Crystal record: CsRbPb2F6 (Pm)

This crystal was derived from KGeF3 (P21/m; itself a constructed crystal) by replacing 50% of the K by Cs in an ordered pattern, then replacing K by Rb, then replacing Ge by Pb.

The geometry is from PBEsol (our DFT code, 420 eV cutoff) under symmetry constraints. Single-point runs followed with G0W0@r2SCAN (VASP).

Computing times, on virtual CPUs of a shared AMD EPYC server
Method | k-points | One run
PBEsol (our DFT code) | 5×4×4 | 51 s on 1 CPU
r2SCAN (our DFT code) | 5×4×4 | 48 s on 1 CPU
TASK (VASP) | 5×4×4 | not given
DD-r2SCANH (VASP) | 3×2×2 | not given
HSE06 (our DFT code) | 4×3×3 | 51 s on 2 CPUs
G0W0@r2SCAN (VASP) | 4×3×4 | not given
evGW@r2SCAN (VASP) | 2×2×2 | not given
G0W0+BSE (VASP) | 6×5×4 | not given
One run is the wall time to compute the 10-atom cell from scratch, at fixed geometry with those k-points, plus any analysis of its bands, orbitals and charges, which differs between methods. One run of DD-r2SCANH (VASP) leaves out the run for its permittivity. Semilocal runs correct the energies, forces and stresses of HSE06 (our DFT code) for a coarse k-mesh, and a single run's time leaves them out. The time of a method with +BSE in its name includes its semilocal bands and screening, but not the run whose gap it borrows.

The cell's proportions changed by 36% as it relaxed. A machine-learned potential finds that this structure, once disturbed, distorts and gains at least 13 meV per atom. The G0W0@r2SCAN gap is rough, as its basis and k-mesh aren't fully converged. Spin-orbit coupling is left out of the properties listed below, though the crystal holds Pb.

The crystal is monoclinic (Pm). Its primitive cell in extended XYZ format, in Å:
10
Lattice="4.6687 0 0.3826 0 6.2359 0 -1.1309 0 8.1305" pbc="T T T"
F 2.695 1.559 7.157
F 0.846 4.677 1.316
F 0.469 0.027 5.697
F 3.064 6.131 2.862
F 3.064 3.223 2.862
F 0.469 3.091 5.697
Cs 0.686 1.559 3.16
Rb 2.857 4.677 5.322
Pb 0.33 1.559 7.221
Pb 3.208 4.677 1.273

Method | Band gap (eV) | Formation energy (eV/atom) | Volume per atom (Å³) | Long-wavelength refractive index
PBEsol | 3.94 | −2.440 | 23.94 | 1.60
G0W0@r2SCAN | 6.55 | n/a | n/a | n/a

In PBEsol the gap is nearly direct; the valence edge is mainly F p and Pb s; the conduction edge is mainly Pb p. In VASP, PBEsol gives a volume per atom of 23.44 Å³. evGW@r2SCAN tends to overestimate gaps. The self-consistent evGW@r2SCAN in the program VASP gives a band gap of 7.49 eV. The hybrid HSE06 in our DFT code disagrees on the volume per atom, giving 26.18 Å³. Local-orbital LDA in the program SIESTA has no result, as its relaxation didn't settle in 14 steps. Local-orbital rev-vdW-DF2 in the program CP2K has no result, as its relaxation didn't settle in 14 steps. Excitons were added by the Bethe-Salpeter equation (G0W0+BSE, in VASP), on r2SCAN bands moved rigidly to the gap of G0W0@r2SCAN. In tests, such excitons' binding energies lay 10 to 90% above those of published calculations. The ions are held still. In a polar crystal their screening weakens the real binding, at times severalfold if it is well under 1 eV. The equation's k-mesh and limited bands can put its refractive index 5% off, or 10% near the absorption edge. Too narrow a borrowed gap puts the excitons too low by as much, and an index too high. In G0W0+BSE, the lowest direct exciton's binding energy is 1.35 eV, the lowest bright exciton's energy is 5.25 eV and the mean refractive index at 589 nm is 1.61. The binding energy counts from the smallest direct gap, and that exciton is bright.

At 0 K, PBEsol finds it unstable, with imaginary vibration at the zone centre (down to 29i cm⁻¹).